Relaxed structures from a DFT study of B substituting for Si at the Σ9 (221)[1-10] symmetric tilt grain boundary in fluorite CoSi2

They can include metastable forms and reference structures, such as a clean host or a free molecule. Learned potentials proposed many of the starting structures, and made any amorphous part.

A periodic cell (BCo84Si167), relaxed in r2SCAN with the first 42 atoms held:
252
Lattice="11.276 0 0 0 11.276 0 0 0 24.9794" pbc="T T T"
Si 0.94 6.16 0.242
Si 4.698 6.16 0.242
Si 8.457 6.16 0.242
Co 2.819 4.987 0.597
Co 6.578 4.987 0.597
Co 10.336 4.987 0.597
Si 0.94 3.656 0.816
Si 4.698 3.656 0.816
Si 8.457 3.656 0.816
Si 2.819 9.243 1.074
Si 6.578 9.243 1.074
Si 10.336 9.243 1.074
Co 0.94 8.095 1.354
Co 4.698 8.095 1.354
Co 8.457 8.095 1.354
Si 2.819 6.859 1.876
Si 6.578 6.859 1.876
Si 10.336 6.859 1.876
Si 0.94 1.265 1.994
Si 4.698 1.265 1.994
Si 8.457 1.265 1.994
Si 0.94 6.903 22.986
Si 4.698 6.903 22.986
Si 8.457 6.903 22.986
Si 2.819 1.221 23.104
Si 6.578 1.221 23.104
Si 10.336 1.221 23.104
Co 0.94 2.457 23.626
Co 4.698 2.457 23.626
Co 8.457 2.457 23.626
Si 2.819 3.605 23.905
Si 6.578 3.605 23.905
Si 10.336 3.605 23.905
Si 0.94 9.294 24.164
Si 4.698 9.294 24.164
Si 8.457 9.294 24.164
Co 2.819 10.625 24.382
Co 6.578 10.625 24.382
Co 10.336 10.625 24.382
Si 0.94 0.522 24.738
Si 4.698 0.522 24.738
Si 8.457 0.522 24.738
Co 2.819 0.002 2.105
Co 6.579 0.003 2.106
Co 10.338 0.002 2.106
Si 0.941 9.983 2.728
Si 4.699 9.984 2.716
Si 8.459 9.985 2.717
Si 2.821 4.389 2.753
Si 6.578 4.386 2.751
Si 10.335 4.39 2.753
Co 0.941 3.141 3.106
Co 4.7 3.138 3.112
Co 8.458 3.138 3.112
Si 2.82 1.875 3.577
Si 6.58 1.874 3.579
Si 10.339 1.875 3.578
Si 0.941 7.516 3.628
Si 4.702 7.504 3.619
Si 8.457 7.504 3.619
Co 2.822 6.276 4.077
Co 6.58 6.265 4.08
Co 10.337 6.276 4.078
Si 2.826 10.674 4.415
Si 6.581 10.671 4.413
Si 10.336 10.675 4.415
Si 0.942 5.01 4.504
Si 4.699 5.004 4.514
Si 8.461 5.004 4.514
Co 0.944 9.438 4.913
Co 4.704 9.422 4.885
Co 8.459 9.422 4.886
Si 0.945 2.534 5.347
Si 4.705 2.529 5.358
Si 8.461 2.529 5.359
Si 2.824 8.165 5.388
Si 6.582 8.157 5.381
Si 10.341 8.166 5.388
Co 2.827 1.267 5.77
Co 6.583 1.265 5.775
Co 10.34 1.267 5.771
Si 4.708 0.009 6.229
Si 8.461 0.01 6.23
Si 0.946 0.02 6.251
Si 6.584 5.626 6.28
Si 2.822 5.659 6.279
Si 10.345 5.659 6.279
Co 0.946 4.385 6.726
Co 4.69 4.37 6.746
Co 8.479 4.371 6.747
Si 2.822 3.116 7.148
Si 10.348 3.116 7.149
Si 0.947 8.841 7.14
Si 4.709 8.78 7.103
Si 8.461 8.781 7.103
Si 6.585 3.117 7.151
Co 6.586 7.52 7.592
Co 2.815 7.552 7.608
Co 10.356 7.553 7.609
Si 6.587 0.64 8.005
Si 2.841 0.653 7.971
Si 10.334 0.655 7.973
Si 0.949 6.278 8.049
Si 4.7 6.271 8.055
Si 8.473 6.271 8.056
Co 4.703 10.661 8.439
Co 8.473 10.662 8.44
Co 0.95 10.798 8.541
Si 4.679 3.722 8.928
Si 8.493 3.723 8.929
Si 0.949 3.765 8.892
Si 2.83 9.436 8.892
Si 6.589 9.418 8.883
Si 10.346 9.437 8.893
B 0.948 1.467 9.183
Co 6.587 2.493 9.414
Co 2.719 2.413 9.453
Co 10.455 2.416 9.454
Si 4.712 1.25 9.787
Si 8.465 1.252 9.787
Si 6.588 6.912 9.755
Si 2.828 6.955 9.772
Si 10.348 6.954 9.772
Co 0.95 5.649 10.316
Co 4.688 5.633 10.322
Co 8.485 5.635 10.323
Si 2.814 4.391 10.457
Si 6.587 4.403 10.482
Si 10.361 4.393 10.459
Si 0.952 9.974 10.606
Si 4.711 10.031 10.634
Si 8.469 10.032 10.636
Co 0.951 0.947 11.077
Co 6.591 8.788 11.122
Co 2.814 8.837 11.187
Co 10.368 8.836 11.186
Si 0.953 7.63 11.427
Si 4.699 7.644 11.418
Si 8.483 7.645 11.419
Si 6.589 1.917 11.704
Si 2.911 2.063 11.722
Si 10.269 2.064 11.723
Co 4.66 0.594 11.943
Co 8.518 0.597 11.943
Si 2.626 10.868 12.177
Si 10.549 10.868 12.172
Si 6.59 10.719 12.261
Si 2.839 5.038 12.719
Si 6.596 5.048 12.744
Si 10.351 5.038 12.722
Co 0.957 6.217 13.065
Co 4.71 6.22 13.062
Co 8.479 6.221 13.063
Si 0.954 1.902 13.33
Si 2.839 7.559 13.295
Si 6.592 7.562 13.291
Si 10.347 7.558 13.296
Si 4.73 1.975 13.617
Si 8.457 1.976 13.618
Co 2.811 3.095 13.828
Co 10.375 3.096 13.831
Co 6.593 3.134 13.875
Si 0.955 4.337 14.347
Si 4.696 4.36 14.361
Si 8.488 4.36 14.361
Si 2.854 10.004 14.387
Si 10.332 10.005 14.385
Si 6.592 9.992 14.497
Co 0.955 11.24 14.495
Co 4.724 11.242 14.675
Co 8.46 11.242 14.673
Si 2.811 1.235 15.196
Si 10.371 1.234 15.195
Si 0.955 6.868 15.2
Si 4.708 6.862 15.207
Si 8.477 6.863 15.208
Si 6.591 1.258 15.25
Co 2.833 8.133 15.553
Co 6.591 8.097 15.582
Co 10.351 8.134 15.552
Si 0.953 9.386 16.018
Si 2.821 3.743 16.088
Si 10.361 3.744 16.089
Si 6.591 3.758 16.117
Si 4.713 9.37 16.071
Si 8.468 9.37 16.07
Co 0.952 5.001 16.539
Co 4.699 4.988 16.547
Co 8.481 4.989 16.548
Si 0.951 0.587 16.866
Si 4.708 0.595 16.927
Si 8.47 0.595 16.926
Si 6.589 6.243 16.984
Si 2.829 6.265 16.969
Si 10.35 6.265 16.969
Co 2.815 1.84 17.367
Co 10.361 1.839 17.367
Co 6.588 1.858 17.406
Si 2.827 8.734 17.814
Si 6.587 8.728 17.831
Si 10.348 8.734 17.814
Si 0.949 3.117 17.868
Si 4.697 3.107 17.874
Si 8.477 3.107 17.873
Co 0.948 10.002 18.222
Co 4.705 9.991 18.261
Co 8.468 9.991 18.261
Si 0.948 5.629 18.738
Si 4.702 5.627 18.744
Si 8.469 5.627 18.744
Si 2.825 11.249 18.709
Si 6.585 11.247 18.714
Si 10.345 11.249 18.708
Co 2.823 6.888 19.198
Co 6.585 6.877 19.208
Co 10.347 6.888 19.198
Si 2.821 2.503 19.583
Si 6.583 2.51 19.605
Si 10.346 2.503 19.584
Si 4.704 8.143 19.623
Si 8.463 8.144 19.623
Si 0.946 8.158 19.61
Co 0.944 3.768 20.086
Co 4.697 3.765 20.09
Co 8.467 3.765 20.09
Si 0.943 10.63 20.459
Si 4.701 10.63 20.478
Si 8.461 10.63 20.478
Si 2.82 5.021 20.559
Si 6.581 5.012 20.562
Si 10.342 5.021 20.559
Co 2.82 0.621 20.902
Co 6.58 0.619 20.909
Co 10.341 0.621 20.902
Si 0.941 1.855 21.363
Si 4.698 1.853 21.364
Si 8.461 1.853 21.363
Si 2.821 7.502 21.393
Si 6.58 7.5 21.397
Si 10.34 7.502 21.393
Co 0.942 8.77 21.861
Co 4.7 8.768 21.867
Co 8.459 8.768 21.867
Si 2.819 10.015 22.231
Si 6.579 10.012 22.234
Si 10.338 10.015 22.23
Si 0.942 4.341 22.256
Si 4.699 4.341 22.258
Si 8.46 4.341 22.258
Co 2.821 5.637 22.866
Co 6.579 5.636 22.87
Co 10.337 5.637 22.866

A periodic cell (BCo84Si167), relaxed in r2SCAN with the first 42 atoms held:
252
Lattice="11.276 0 0 0 11.276 0 0 0 24.9794" pbc="T T T"
Si 0.94 6.16 0.242
Si 4.698 6.16 0.242
Si 8.457 6.16 0.242
Co 2.819 4.987 0.597
Co 6.578 4.987 0.597
Co 10.336 4.987 0.597
Si 0.94 3.656 0.816
Si 4.698 3.656 0.816
Si 8.457 3.656 0.816
Si 2.819 9.243 1.074
Si 6.578 9.243 1.074
Si 10.336 9.243 1.074
Co 0.94 8.095 1.354
Co 4.698 8.095 1.354
Co 8.457 8.095 1.354
Si 2.819 6.859 1.876
Si 6.578 6.859 1.876
Si 10.336 6.859 1.876
Si 0.94 1.265 1.994
Si 4.698 1.265 1.994
Si 8.457 1.265 1.994
Si 0.94 6.903 22.986
Si 4.698 6.903 22.986
Si 8.457 6.903 22.986
Si 2.819 1.221 23.104
Si 6.578 1.221 23.104
Si 10.336 1.221 23.104
Co 0.94 2.457 23.626
Co 4.698 2.457 23.626
Co 8.457 2.457 23.626
Si 2.819 3.605 23.905
Si 6.578 3.605 23.905
Si 10.336 3.605 23.905
Si 0.94 9.294 24.164
Si 4.698 9.294 24.164
Si 8.457 9.294 24.164
Co 2.819 10.625 24.382
Co 6.578 10.625 24.382
Co 10.336 10.625 24.382
Si 0.94 0.522 24.738
Si 4.698 0.522 24.738
Si 8.457 0.522 24.738
Co 2.821 0.004 2.103
Co 6.583 0.006 2.097
Co 10.341 0.001 2.116
Si 0.949 9.985 2.746
Si 4.706 9.99 2.706
Si 8.468 9.987 2.718
Si 2.828 4.385 2.751
Si 6.595 4.38 2.751
Si 10.35 4.393 2.755
Co 0.946 3.137 3.115
Co 4.707 3.133 3.117
Co 8.481 3.13 3.123
Si 2.825 1.87 3.591
Si 6.593 1.877 3.572
Si 10.356 1.861 3.611
Si 0.958 7.532 3.638
Si 4.718 7.508 3.613
Si 8.476 7.512 3.617
Co 2.837 6.279 4.068
Co 6.599 6.273 4.068
Co 10.359 6.289 4.077
Si 2.845 10.681 4.414
Si 6.607 10.678 4.406
Si 10.361 10.676 4.426
Si 0.959 5.016 4.493
Si 4.719 5.011 4.494
Si 8.483 5.013 4.493
Co 4.728 9.431 4.868
Co 8.485 9.429 4.89
Co 0.969 9.453 4.953
Si 0.971 2.544 5.361
Si 4.723 2.532 5.366
Si 8.52 2.523 5.374
Si 2.852 8.168 5.373
Si 6.612 8.165 5.372
Si 10.364 8.17 5.399
Co 10.408 1.235 5.835
Co 2.831 1.258 5.795
Co 6.626 1.275 5.762
Si 4.744 0.03 6.196
Si 8.495 0.01 6.246
Si 6.62 5.65 6.265
Si 2.858 5.659 6.264
Si 10.377 5.673 6.279
Si 0.994 11.268 6.378
Co 0.979 4.409 6.717
Co 4.739 4.402 6.722
Co 8.511 4.399 6.714
Si 2.86 3.143 7.127
Si 6.628 3.141 7.117
Si 10.385 3.134 7.145
Si 4.766 8.787 7.066
Si 8.496 8.79 7.106
Si 0.981 8.821 7.175
Co 2.872 7.544 7.58
Co 6.622 7.528 7.59
Co 10.388 7.565 7.621
Si 2.874 0.662 8.012
Si 6.665 0.673 7.993
Si 8.502 6.283 8.049
Si 10.425 0.618 8.068
Si 0.986 6.295 8.051
Si 4.734 6.289 8.056
Co 4.785 10.693 8.38
Co 8.532 10.656 8.457
Si 2.973 9.437 8.768
Co 1.062 10.613 8.84
Si 1 3.827 8.905
Si 4.759 3.824 8.917
Si 8.53 3.784 8.902
Si 6.628 9.428 8.875
Si 10.394 9.41 9.001
Co 2.889 2.545 9.381
Co 10.42 2.537 9.397
Co 6.652 2.558 9.375
Si 4.785 1.306 9.695
Si 8.523 1.289 9.76
Si 1.018 1.391 9.767
Si 10.351 6.917 9.768
Si 2.816 7.038 9.764
Si 6.596 6.951 9.752
Co 1.007 5.705 10.348
Co 8.491 5.65 10.312
Co 4.692 5.751 10.383
Si 2.865 4.428 10.466
Si 6.594 4.449 10.485
Si 10.398 4.437 10.487
Si 8.436 9.994 10.638
Si 4.744 10.122 10.573
B 0.584 9.775 10.718
Co 2.577 9.187 10.968
Co 10.233 8.712 11.213
Co 6.493 8.8 11.152
Si 8.349 7.616 11.443
Si 0.936 7.733 11.407
Si 4.488 7.818 11.431
Si 10.461 1.863 11.617
Si 2.894 1.962 11.646
Co 1.174 0.252 11.673
Si 6.719 2.018 11.652
Co 4.866 0.73 11.839
Co 8.577 0.603 11.893
Si 10.457 10.675 12.196
Si 6.668 10.758 12.25
Si 3.169 10.788 12.396
Si 2.752 5.103 12.698
Si 6.439 5.1 12.727
Si 10.295 5.056 12.735
Co 8.389 6.19 13.081
Co 0.892 6.291 13.055
Co 4.591 6.351 13.057
Si 10.249 7.542 13.326
Si 6.541 7.574 13.299
Si 0.972 1.847 13.376
Si 2.722 7.615 13.356
Si 4.667 2.038 13.551
Si 8.408 1.985 13.566
Co 10.373 3.049 13.74
Co 2.759 3.143 13.774
Co 6.54 3.172 13.854
Si 8.466 4.333 14.345
Si 0.899 4.372 14.323
Si 4.632 4.422 14.329
Si 10.257 9.978 14.445
Si 2.74 9.96 14.523
Si 6.517 9.966 14.457
Co 4.615 11.227 14.485
Co 0.882 11.209 14.579
Co 8.376 11.24 14.605
Si 10.305 1.235 15.177
Si 2.752 1.268 15.164
Si 6.511 1.259 15.188
Si 0.885 6.855 15.227
Si 4.643 6.866 15.24
Si 8.404 6.852 15.215
Co 2.76 8.109 15.634
Co 6.527 8.106 15.588
Co 10.271 8.108 15.588
Si 10.315 3.717 16.045
Si 2.773 3.745 16.058
Si 6.537 3.753 16.097
Si 0.858 9.361 16.074
Si 4.649 9.379 16.054
Si 8.4 9.375 16.061
Co 0.895 4.973 16.531
Co 4.653 4.979 16.54
Co 8.437 4.962 16.53
Si 0.899 0.581 16.882
Si 4.653 0.585 16.867
Si 8.415 0.586 16.891
Si 2.772 6.234 16.991
Si 6.546 6.234 16.978
Si 10.299 6.24 16.982
Co 2.781 1.833 17.336
Co 10.301 1.833 17.349
Co 6.528 1.833 17.358
Si 6.544 8.725 17.836
Si 10.298 8.727 17.838
Si 0.905 3.099 17.86
Si 4.657 3.102 17.865
Si 8.422 3.09 17.863
Si 2.784 8.731 17.859
Co 4.667 10.003 18.236
Co 8.421 9.996 18.25
Co 0.905 9.999 18.25
Si 0.912 5.616 18.734
Si 4.671 5.62 18.738
Si 8.435 5.615 18.731
Si 2.786 11.255 18.706
Si 6.546 11.252 18.711
Si 10.302 11.252 18.706
Co 2.792 6.872 19.211
Co 6.555 6.871 19.202
Co 10.312 6.875 19.206
Si 2.795 2.494 19.565
Si 6.553 2.495 19.575
Si 10.314 2.494 19.57
Si 0.913 8.145 19.622
Si 4.675 8.145 19.614
Si 8.431 8.142 19.62
Co 0.919 3.753 20.081
Co 4.675 3.756 20.084
Co 8.435 3.754 20.081
Si 0.921 10.63 20.472
Si 4.68 10.629 20.465
Si 8.438 10.629 20.472
Si 2.798 5.006 20.562
Si 6.558 5.006 20.559
Si 10.316 5.007 20.558
Co 2.803 0.621 20.9
Co 6.56 0.619 20.905
Co 10.318 0.62 20.902
Si 0.924 1.85 21.364
Si 4.682 1.851 21.363
Si 8.44 1.851 21.362
Si 2.81 7.498 21.398
Si 6.569 7.497 21.393
Si 10.328 7.498 21.395
Co 0.93 8.769 21.866
Co 4.689 8.767 21.861
Co 8.448 8.768 21.865
Si 2.809 10.016 22.23
Si 6.565 10.013 22.232
Si 10.325 10.014 22.231
Si 0.933 4.338 22.251
Si 4.691 4.339 22.253
Si 8.45 4.338 22.251
Co 2.816 5.635 22.869
Co 6.575 5.636 22.868
Co 10.334 5.635 22.866

A periodic cell (BCo84Si167), relaxed in r2SCAN with the first 42 atoms held:
252
Lattice="11.276 0 0 0 11.276 0 0 0 24.9794" pbc="T T T"
Si 0.94 6.16 0.242
Si 4.698 6.16 0.242
Si 8.457 6.16 0.242
Co 2.819 4.987 0.597
Co 6.578 4.987 0.597
Co 10.336 4.987 0.597
Si 0.94 3.656 0.816
Si 4.698 3.656 0.816
Si 8.457 3.656 0.816
Si 2.819 9.243 1.074
Si 6.578 9.243 1.074
Si 10.336 9.243 1.074
Co 0.94 8.095 1.354
Co 4.698 8.095 1.354
Co 8.457 8.095 1.354
Si 2.819 6.859 1.876
Si 6.578 6.859 1.876
Si 10.336 6.859 1.876
Si 0.94 1.265 1.994
Si 4.698 1.265 1.994
Si 8.457 1.265 1.994
Si 0.94 6.903 22.986
Si 4.698 6.903 22.986
Si 8.457 6.903 22.986
Si 2.819 1.221 23.104
Si 6.578 1.221 23.104
Si 10.336 1.221 23.104
Co 0.94 2.457 23.626
Co 4.698 2.457 23.626
Co 8.457 2.457 23.626
Si 2.819 3.605 23.905
Si 6.578 3.605 23.905
Si 10.336 3.605 23.905
Si 0.94 9.294 24.164
Si 4.698 9.294 24.164
Si 8.457 9.294 24.164
Co 2.819 10.625 24.382
Co 6.578 10.625 24.382
Co 10.336 10.625 24.382
Si 0.94 0.522 24.738
Si 4.698 0.522 24.738
Si 8.457 0.522 24.738
Co 2.825 0.002 2.113
Co 6.584 0.002 2.104
Co 10.342 0.003 2.099
Si 0.953 9.982 2.716
Si 4.71 9.983 2.72
Si 8.47 9.982 2.715
Si 2.837 4.387 2.753
Si 6.591 4.384 2.75
Si 10.356 4.388 2.754
Co 0.957 3.138 3.114
Co 4.713 3.137 3.116
Co 8.472 3.138 3.107
Si 2.836 1.871 3.589
Si 6.593 1.873 3.575
Si 10.353 1.875 3.566
Si 0.968 7.499 3.618
Si 4.722 7.503 3.619
Si 8.481 7.496 3.618
Co 2.851 6.266 4.083
Co 6.598 6.263 4.079
Co 10.368 6.268 4.085
Si 2.853 10.672 4.423
Si 6.61 10.666 4.412
Si 10.371 10.664 4.407
Si 0.974 4.999 4.52
Si 4.726 4.993 4.531
Si 8.486 5.006 4.497
Co 0.979 9.414 4.883
Co 4.735 9.42 4.89
Co 8.494 9.412 4.88
Si 0.993 2.537 5.365
Si 4.741 2.526 5.368
Si 8.501 2.533 5.357
Si 2.862 8.154 5.392
Si 6.616 8.153 5.383
Si 10.38 8.154 5.399
Co 2.868 1.269 5.792
Co 6.624 1.267 5.765
Co 10.386 1.268 5.751
Si 0.987 0.005 6.215
Si 4.754 0.006 6.233
Si 8.505 0.011 6.206
Si 2.886 5.636 6.281
Si 6.615 5.62 6.277
Si 10.409 5.652 6.291
Co 8.518 4.393 6.718
Co 4.742 4.348 6.778
Co 1.022 4.379 6.758
Si 10.398 3.128 7.121
Si 1.012 8.773 7.098
Si 4.762 8.77 7.104
Si 8.517 8.763 7.09
Si 2.882 3.091 7.223
Si 6.65 3.111 7.157
Co 2.891 7.511 7.614
Co 6.639 7.501 7.594
Co 10.411 7.537 7.637
Si 2.908 0.628 7.999
Si 6.665 0.643 7.988
Si 10.384 0.64 7.955
Si 4.765 6.245 8.09
Si 1.015 6.271 8.086
Si 8.534 6.27 8.063
Co 8.526 10.646 8.4
Co 1.01 10.654 8.413
Co 4.782 10.663 8.444
Si 8.555 3.798 8.91
Si 2.91 9.419 8.871
Si 6.65 9.4 8.858
Si 10.428 9.45 8.905
Si 4.78 3.716 8.979
Si 1.057 3.79 8.954
Co 6.723 2.49 9.416
Co 10.418 2.522 9.364
Si 0.967 1.268 9.598
Co 2.889 2.406 9.59
Si 4.845 1.246 9.809
Si 8.603 1.22 9.79
Si 2.907 6.938 9.796
Si 6.663 6.911 9.762
Si 10.442 7.024 9.813
Co 4.792 5.62 10.371
Co 1.015 5.695 10.392
Co 8.587 5.695 10.36
Si 6.712 4.398 10.507
Si 10.435 4.415 10.466
Si 8.51 10.011 10.53
Si 2.899 4.367 10.575
Si 4.858 10.018 10.625
Si 1.144 10.187 10.62
Co 6.691 8.767 11.122
Co 2.91 8.867 11.139
Co 10.455 9.108 11.306
Si 4.773 7.654 11.42
Si 8.626 7.709 11.425
Si 0.997 7.752 11.442
B 3.402 1.591 11.455
Si 6.861 1.859 11.633
Co 1.508 1.093 11.742
Si 10.502 2.057 11.653
Co 8.883 0.43 11.95
Co 5.03 0.58 11.943
Si 6.908 10.681 12.307
Si 3.1 10.814 12.254
Si 11.039 11.033 12.388
Si 6.498 5.096 12.728
Si 10.262 5.119 12.709
Si 2.721 5.113 12.761
Co 0.863 6.316 13.077
Co 4.63 6.267 13.092
Co 8.389 6.295 13.059
Si 2.784 7.609 13.3
Si 6.521 7.61 13.31
Si 10.286 7.632 13.336
Si 8.445 1.949 13.536
Si 4.606 2.005 13.503
Si 0.808 2.05 13.609
Co 2.719 3.111 13.79
Co 6.546 3.102 13.765
Co 10.247 3.196 13.848
Si 4.641 4.358 14.318
Si 8.382 4.409 14.338
Si 0.866 4.433 14.352
Si 2.735 9.991 14.436
Si 10.222 9.994 14.361
Si 6.481 10.008 14.504
Co 0.861 11.262 14.514
Co 8.369 11.232 14.615
Co 4.608 11.258 14.585
Si 2.755 1.267 15.191
Si 6.504 1.271 15.187
Si 10.253 1.266 15.194
Si 0.879 6.895 15.235
Si 4.635 6.88 15.229
Si 8.404 6.895 15.216
Co 2.757 8.14 15.589
Co 6.506 8.126 15.604
Co 10.278 8.162 15.599
Si 0.865 9.412 16.045
Si 2.752 3.755 16.05
Si 6.528 3.751 16.055
Si 10.275 3.779 16.097
Si 4.62 9.398 16.068
Si 8.386 9.391 16.08
Co 0.887 5.008 16.547
Co 4.638 4.975 16.513
Co 8.393 5.008 16.538
Si 0.886 0.612 16.884
Si 4.645 0.607 16.892
Si 8.398 0.601 16.903
Si 2.771 6.263 16.976
Si 6.513 6.255 16.982
Si 10.279 6.272 16.976
Co 2.765 1.861 17.355
Co 6.526 1.863 17.359
Co 10.288 1.856 17.358
Si 2.772 8.746 17.836
Si 6.531 8.745 17.844
Si 10.291 8.754 17.843
Si 0.893 3.126 17.868
Si 4.648 3.116 17.865
Si 8.409 3.124 17.863
Co 0.897 10.024 18.237
Co 4.652 10.016 18.252
Co 8.412 10.013 18.264
Si 0.905 5.637 18.744
Si 4.661 5.626 18.724
Si 8.421 5.635 18.742
Si 2.779 11.273 18.706
Si 6.534 11.272 18.706
Si 10.292 11.269 18.708
Co 2.788 6.889 19.203
Co 6.538 6.886 19.206
Co 10.302 6.893 19.204
Si 2.787 2.509 19.576
Si 6.547 2.509 19.578
Si 10.307 2.51 19.579
Si 0.908 8.162 19.611
Si 4.663 8.159 19.618
Si 8.419 8.154 19.621
Co 0.911 3.77 20.088
Co 4.669 3.768 20.083
Co 8.43 3.769 20.084
Si 0.917 10.637 20.47
Si 4.675 10.638 20.476
Si 8.433 10.64 20.481
Si 2.794 5.02 20.559
Si 6.55 5.018 20.559
Si 10.311 5.022 20.559
Co 2.796 0.628 20.902
Co 6.555 0.629 20.904
Co 10.316 0.628 20.904
Si 0.919 1.86 21.362
Si 4.676 1.861 21.361
Si 8.437 1.86 21.36
Si 2.808 7.504 21.395
Si 6.564 7.503 21.397
Si 10.325 7.505 21.397
Co 0.927 8.771 21.862
Co 4.685 8.772 21.866
Co 8.443 8.771 21.867
Si 2.804 10.02 22.229
Si 6.562 10.02 22.23
Si 10.322 10.019 22.23
Si 0.931 4.344 22.257
Si 4.689 4.342 22.254
Si 8.448 4.342 22.255
Co 2.816 5.638 22.869
Co 6.574 5.637 22.87
Co 10.331 5.638 22.869
